Relaxed crystal structures

Hg3CdSe4 (I-42m), relaxed in r2SCAN+rVV10:
{"group": "I-42m", "cell": {"a": 6.136, "c": 12.27}, "sites": [["Hg", "2a", 0, 0, 0], ["Hg", "4d", 0, 0.5, 0.25], ["Cd", "2b", 0, 0, 0.5], ["Se", "8i", 0.2486, 0.2486, 0.3757]]}
